Relaxed point defects in Sr3Se2O9 (P63/mmc)

Each is one defect in a periodic cell, named by the atoms that it adds and removes. Nearby atoms may have rearranged, and its site needn't be the most stable one. Unless it was free, the lattice is the bulk crystal's, which may come from another functional.

Na in place of one Sr atom (NaO72Se16Sr23, charge +1), loosely relaxed in r2SCAN:
112
Lattice="10.8863 0 0 5.4432 9.4278 0 0 0 13.639" pbc="T T T"
Sr 5.371 6.336 0.925
Sr 8.165 1.488 1.007
Sr 10.922 6.331 0.962
Sr 2.768 1.568 1.193
O 9.458 3.951 1.152
O 13.588 6.259 1.247
O 15.021 8.681 1.223
O 5.503 1.533 1.301
O 10.942 1.55 1.275
O 4.014 3.946 1.258
O 12.262 3.974 1.263
O 6.736 4.094 1.294
O 7.97 6.255 1.301
O 6.788 8.706 1.273
O 9.574 8.658 1.299
O 12.2 8.648 1.35
Se 10.886 0.011 2.033
Se 8.191 4.692 1.987
Se 13.592 4.735 2.026
Se 5.431 0.014 2.102
O 9.278 5.455 3.233
O 9.683 0.719 3.344
O 8.061 3.375 3.268
O 1.205 0.689 3.424
O 4.237 0.75 3.354
Sr 5.468 3.183 3.433
Sr 10.854 3.166 3.382
O 2.701 3.342 3.378
O 3.896 5.42 3.365
O 12.393 5.423 3.388
Sr 8.152 7.83 3.448
Sr 13.578 7.871 3.419
O 5.423 8.062 3.356
O 6.639 0.688 3.485
O 10.839 8.079 3.477
O 6.825 5.488 3.871
Se 10.876 0.004 4.744
Se 13.594 4.73 4.735
Se 5.434 0.023 4.826
Se 8.111 4.796 4.869
O 9.518 3.961 5.355
O 10.875 1.512 5.521
O 4.044 3.975 5.499
O 12.29 3.965 5.518
O 13.597 6.254 5.517
O 6.71 8.61 5.533
O 14.969 8.679 5.483
O 5.432 1.569 5.554
O 8.424 6.28 5.642
O 12.147 8.641 5.62
O 9.485 8.798 5.556
Sr 8.264 1.61 5.839
O 7.008 3.881 5.807
Sr 2.614 1.667 5.874
Sr 5.343 6.332 5.852
Sr 10.932 6.177 5.999
Na 11.133 3.211 7.539
Sr 5.311 3.071 7.615
Sr 8.158 8.073 7.586
Sr 13.505 7.849 7.684
O 6.82 5.837 7.793
O 1.282 0.822 7.977
O 9.448 4.867 7.995
O 9.421 0.662 8.086
O 6.707 0.761 8.099
O 9.245 2.097 8.073
O 2.733 3.202 8.064
O 4.029 5.49 8.071
O 12.276 5.523 8.092
O 10.755 7.877 8.118
O 5.216 8.003 8.085
O 4.092 0.787 8.173
Se 7.991 5.087 8.696
Se 13.588 4.718 8.844
Se 0.104 0.043 8.874
Se 10.867 9.409 8.914
O 7.16 3.771 9.26
O 8.253 6.279 9.827
O 6.655 8.7 10.04
O 10.843 1.334 10.177
Sr 2.731 1.609 10.226
O 3.941 4.049 10.227
O 12.436 4.029 10.218
O 13.601 6.107 10.235
Sr 10.871 6.244 10.244
Sr 5.353 6.368 10.167
O 12.06 8.701 10.186
O 5.464 1.382 10.325
Sr 8.169 1.553 10.264
O 9.677 8.763 10.326
O 15.065 8.681 10.494
O 9.381 3.976 10.784
Se 5.428 0.001 11.641
Se 2.741 4.727 11.571
Se 16.263 9.384 11.635
O 6.847 5.186 11.889
Se 8.364 4.522 11.985
O 1.335 0.738 12.256
O 6.799 0.691 12.399
O 2.746 3.194 12.36
O 4.056 5.505 12.369
O 12.277 5.459 12.356
O 5.592 7.868 12.409
O 10.899 7.879 12.39
O 4.135 0.772 12.464
O 9.628 0.824 12.469
O 9.339 5.681 12.647
O 8.017 3.053 12.669
Sr 13.568 7.839 12.697
Sr 11.099 3.03 12.831
Sr 5.325 3.073 12.858
Sr 8.188 8.021 12.857

Na in place of one Sr atom (NaO72Se16Sr23, charge +3), loosely relaxed in r2SCAN:
112
Lattice="10.8863 0 0 5.4432 9.4278 0 0 0 13.639" pbc="T T T"
Sr 2.811 1.502 0.745
Sr 5.403 6.324 0.701
Sr 10.76 6.462 0.712
Sr 8.114 1.339 0.756
O 13.693 6.252 0.95
O 12.261 3.69 0.962
O 9.644 4.045 0.973
O 6.658 4.07 0.981
O 10.63 1.507 1.12
O 6.734 8.496 1.065
O 5.454 1.538 1.249
O 12.162 8.619 1.241
O 9.524 8.692 1.26
O 14.984 8.677 1.323
O 3.838 3.873 1.635
Se 8.161 4.449 1.591
Se 13.328 4.778 1.619
O 8.227 6.108 1.611
Se 0.117 0.011 1.827
Se 5.43 0.01 2.048
O 1.264 0.819 2.905
O 8.154 3.347 2.855
O 12.34 5.336 2.859
Sr 10.889 3.098 3.244
O 4.269 0.747 3.406
O 6.659 0.661 3.361
Sr 5.614 3.079 3.409
Sr 13.535 7.832 3.37
Sr 8.139 8.043 3.387
O 10.837 8.055 3.395
O 5.371 8.225 3.359
O 4.068 5.576 3.646
O 6.803 5.606 3.83
O 9.55 0.896 3.861
O 9.554 5.21 4.153
O 2.53 3.335 4.311
Se 5.451 0 4.773
Se 3.257 4.731 4.827
Se 8.044 5.146 4.835
Se 16.123 9.383 4.762
O 6.718 8.787 5.389
O 5.524 1.544 5.534
O 7.529 3.752 5.524
O 12.206 8.619 5.53
O 13.258 5.892 5.575
O 14.986 8.497 5.641
O 9.557 8.712 5.557
O 11.144 1.443 5.68
O 10.228 2.888 5.7
O 4.542 4.156 5.72
O 8.103 6.434 5.88
Sr 8.133 1.437 6.113
Sr 2.761 1.462 6.087
O 11.112 3.807 6.08
Sr 10.858 6.348 6.135
Sr 5.535 6.481 6.157
O 2.706 3.285 7.827
Sr 5.468 3.137 7.883
O 9.608 0.77 8.031
O 3.978 5.663 8.045
Sr 13.602 7.886 7.951
O 4.149 0.814 8.117
O 6.778 0.76 8.117
O 6.786 5.374 8.09
O 9.475 5.424 8.056
O 5.556 7.925 8.122
Sr 8.203 7.866 8.058
O 10.86 7.927 8.108
O 1.416 0.707 8.154
O 8.106 3.154 8.187
O 12.332 5.651 8.173
Na 10.812 3.153 8.28
Se 2.737 4.698 8.724
Se 10.898 0.047 8.837
Se 8.172 4.714 8.85
Se 5.449 0.016 8.879
O 3.957 4.055 9.946
O 12.462 4.072 10.121
O 8.137 6.118 10.109
O 15.149 8.752 10.126
O 5.45 1.392 10.245
O 10.909 1.39 10.2
Sr 2.705 1.615 10.183
Sr 8.184 1.598 10.222
Sr 5.416 6.28 10.219
Sr 10.903 6.253 10.219
O 12.077 8.737 10.217
O 9.675 8.752 10.222
O 9.335 4.042 10.278
O 6.92 4.039 10.381
O 6.672 8.723 10.367
O 13.656 6.21 10.494
Se 5.437 0 11.576
Se 8.138 4.742 11.59
Se 13.604 4.757 11.551
Se 16.32 9.417 11.566
O 2.785 3.161 12.197
O 6.765 0.746 12.346
O 9.505 0.744 12.266
O 4.115 0.759 12.343
O 9.442 5.592 12.314
O 5.312 7.898 12.345
O 10.881 7.898 12.326
O 1.251 0.786 12.413
O 8.173 3.251 12.441
O 4.13 5.285 12.379
O 12.25 5.364 12.396
O 6.894 5.631 12.371
Sr 8.116 7.921 12.432
Sr 5.476 3.099 12.464
Sr 10.859 3.103 12.53
Sr 13.581 7.85 12.486

Na in place of one Sr atom (NaO72Se16Sr23, charge +2, atomic moments summing to 0.9 μB), loosely relaxed in r2SCAN:
112
Lattice="10.8863 0 0 5.4432 9.4278 0 0 0 13.639" pbc="T T T"
Sr 7.946 1.417 0.715
Sr 2.771 1.698 0.837
Sr 11.014 6.298 0.812
Sr 5.247 6.4 0.806
O 10.155 2.462 1.081
O 12.351 4.04 1.137
O 7.871 6.456 1.077
O 5.384 1.526 1.219
O 7.214 3.736 1.207
O 4.129 4.047 1.243
O 12.138 8.626 1.203
O 9.516 8.661 1.245
O 14.958 8.96 1.223
O 13.633 6.305 1.283
O 6.769 9.014 1.28
O 11.136 1.779 1.594
Se 7.929 5.033 1.928
Se 13.614 4.73 2.025
Se 10.841 9.418 2.018
Se 5.39 9.258 2.236
O 9.516 4.891 2.336
O 6.85 5.412 3.136
O 5.406 7.76 3.055
O 6.62 0.665 3.313
O 2.737 3.327 3.305
O 4.219 0.701 3.385
Sr 5.443 3.142 3.392
O 3.911 5.406 3.444
O 12.404 5.409 3.394
Sr 13.557 7.823 3.398
Sr 8.141 7.928 3.375
O 10.827 8.028 3.387
O 9.733 0.561 3.556
Na 10.981 3.244 3.643
O 1.184 0.524 3.653
O 8.185 3.225 3.96
Se 13.598 4.712 4.722
Se 10.854 9.419 4.725
Se 10.921 0.071 5
O 8.577 6.026 5.045
Se 8.264 4.394 5.147
O 5.483 1.531 5.491
O 4.039 3.923 5.512
O 12.308 3.934 5.521
O 9.521 8.694 5.53
O 12.185 8.652 5.501
O 13.599 6.233 5.552
O 6.695 8.47 5.615
O 15.023 8.632 5.601
O 10.93 1.539 5.754
O 6.767 4.205 5.834
Sr 2.781 1.68 5.904
O 9.61 3.862 5.934
Sr 8.127 1.387 6.013
Sr 5.272 6.294 5.966
Sr 11.022 6.289 5.98
Sr 8.171 7.93 7.727
Sr 5.417 3.15 7.781
Sr 10.921 3.116 7.899
Sr 13.598 7.837 7.875
O 4.129 0.812 8.023
O 10.891 7.922 8.028
O 1.321 0.721 8.111
O 9.529 0.745 8.12
O 6.767 0.78 8.058
O 2.723 3.194 8.09
O 8.103 3.223 8.101
O 4.053 5.476 8.057
O 12.277 5.478 8.07
O 6.901 5.641 8.187
O 9.426 5.589 8.151
O 5.392 7.903 8.169
Se 5.429 0.018 8.803
Se 13.613 4.734 8.838
Se 10.865 0.015 8.906
Se 8.156 4.717 8.9
O 9.66 8.767 10.119
O 5.426 1.398 10.182
O 10.862 1.432 10.19
Sr 2.72 1.585 10.197
Sr 8.128 1.606 10.21
O 12.399 4.041 10.214
O 3.911 4.062 10.204
O 6.961 4.119 10.202
O 9.372 4.091 10.189
O 13.595 6.128 10.153
Sr 10.838 6.323 10.196
O 12.055 8.745 10.175
Sr 5.468 6.321 10.26
O 6.608 8.778 10.295
O 15.103 8.77 10.31
O 8.183 6.203 10.591
Se 5.398 0.012 11.518
Se 13.601 4.753 11.545
Se 10.861 0.029 11.629
Se 8.107 4.777 11.7
O 6.722 0.748 12.305
O 4.08 0.775 12.293
O 2.74 3.233 12.326
O 8.114 3.163 12.288
Sr 10.894 3.196 12.319
O 12.271 5.538 12.289
O 4.002 5.555 12.318
O 10.815 7.908 12.28
O 9.55 0.832 12.369
O 1.273 0.855 12.38
O 5.436 7.95 12.433
O 6.717 5.367 12.487
O 9.45 5.331 12.614
Sr 13.543 7.87 12.563
Sr 5.38 3.165 12.688
Sr 8.157 7.939 12.699

Na in place of one Sr atom (NaO72Se16Sr23, atomic moments summing to 0.9 μB), loosely relaxed in r2SCAN:
112
Lattice="10.8863 0 0 5.4432 9.4278 0 0 0 13.639" pbc="T T T"
Sr 5.383 6.335 0.873
Sr 2.739 1.528 1.016
Sr 8.175 1.488 1.046
Sr 10.936 6.315 0.953
O 9.477 3.94 1.115
O 13.582 6.234 1.239
O 5.494 1.518 1.29
O 10.965 1.525 1.317
O 4.024 3.925 1.26
O 12.28 3.937 1.262
O 6.737 4.079 1.265
O 7.949 6.234 1.271
O 9.587 8.62 1.289
O 15.039 8.614 1.289
O 6.797 8.664 1.332
O 12.209 8.649 1.357
Se 8.203 4.671 1.955
Se 13.599 4.713 2.022
Se 5.422 0.003 2.091
Se 5.453 9.416 2.066
O 8.066 3.346 3.21
O 9.28 5.456 3.179
O 4.229 0.722 3.333
O 9.672 0.704 3.354
Sr 5.453 3.183 3.404
Sr 10.873 3.156 3.363
O 2.714 3.336 3.398
O 3.898 5.417 3.358
O 12.391 5.406 3.379
Sr 8.152 7.818 3.438
Sr 13.589 7.85 3.414
O 5.434 8.051 3.413
O 1.201 0.68 3.468
O 6.637 0.7 3.49
O 10.858 8.07 3.481
O 6.819 5.475 3.908
Se 13.592 4.722 4.736
Se 5.428 0.018 4.816
Se 5.446 9.418 4.769
Se 8.103 4.798 4.893
O 9.525 3.969 5.318
O 10.85 1.51 5.529
O 5.39 1.569 5.533
O 4.052 3.992 5.506
O 12.289 3.959 5.526
O 13.582 6.253 5.508
O 14.967 8.669 5.49
O 8.446 6.274 5.65
O 6.728 8.611 5.555
O 12.157 8.662 5.619
O 9.498 8.771 5.554
Sr 8.239 1.588 5.65
O 7.031 3.839 5.806
Sr 2.636 1.649 5.853
Sr 5.313 6.353 5.879
Sr 10.947 6.2 6.013
Na 11.096 3.161 7.48
Sr 5.319 3.075 7.649
Sr 8.161 8.054 7.631
Sr 13.52 7.899 7.716
O 6.83 5.759 7.78
O 1.385 0.829 7.861
O 9.089 0.811 7.936
O 9.058 2.178 7.97
O 9.469 4.869 8.009
O 5.262 7.936 7.951
O 6.632 0.811 8.078
O 2.747 3.224 8.058
O 4.019 5.525 8.084
O 12.281 5.554 8.095
O 10.74 7.887 8.113
O 4.059 0.781 8.206
Se 7.999 5.058 8.718
Se 5.628 9.415 8.743
Se 13.588 4.732 8.844
Se 10.85 9.42 8.919
O 7.159 3.753 9.315
O 8.242 6.298 9.814
O 6.759 8.72 9.884
O 12.08 8.722 10.136
O 12.443 4.045 10.194
O 3.955 4.074 10.233
Sr 10.893 6.265 10.243
Sr 5.352 6.474 10.187
Sr 8.226 1.52 10.271
Sr 2.649 1.581 10.254
O 13.603 6.13 10.255
O 5.446 1.396 10.355
O 9.684 8.751 10.353
O 10.839 1.504 10.681
O 9.373 4.034 10.726
O 15.016 8.717 10.66
Se 5.433 0.015 11.642
Se 2.757 4.738 11.566
Se 10.773 0.072 11.747
O 6.854 5.228 11.908
Se 8.369 4.547 11.958
O 2.761 3.196 12.344
O 1.391 0.673 12.446
O 6.804 0.71 12.394
O 12.283 5.443 12.357
O 4.068 5.507 12.378
O 5.658 7.886 12.386
O 10.942 7.889 12.381
O 4.14 0.763 12.483
O 8.042 3.062 12.619
O 9.367 5.688 12.627
O 9.572 0.738 12.734
Sr 13.59 7.868 12.696
Sr 11.081 3.007 12.776
Sr 5.35 3.078 12.816
Sr 8.164 7.995 12.807
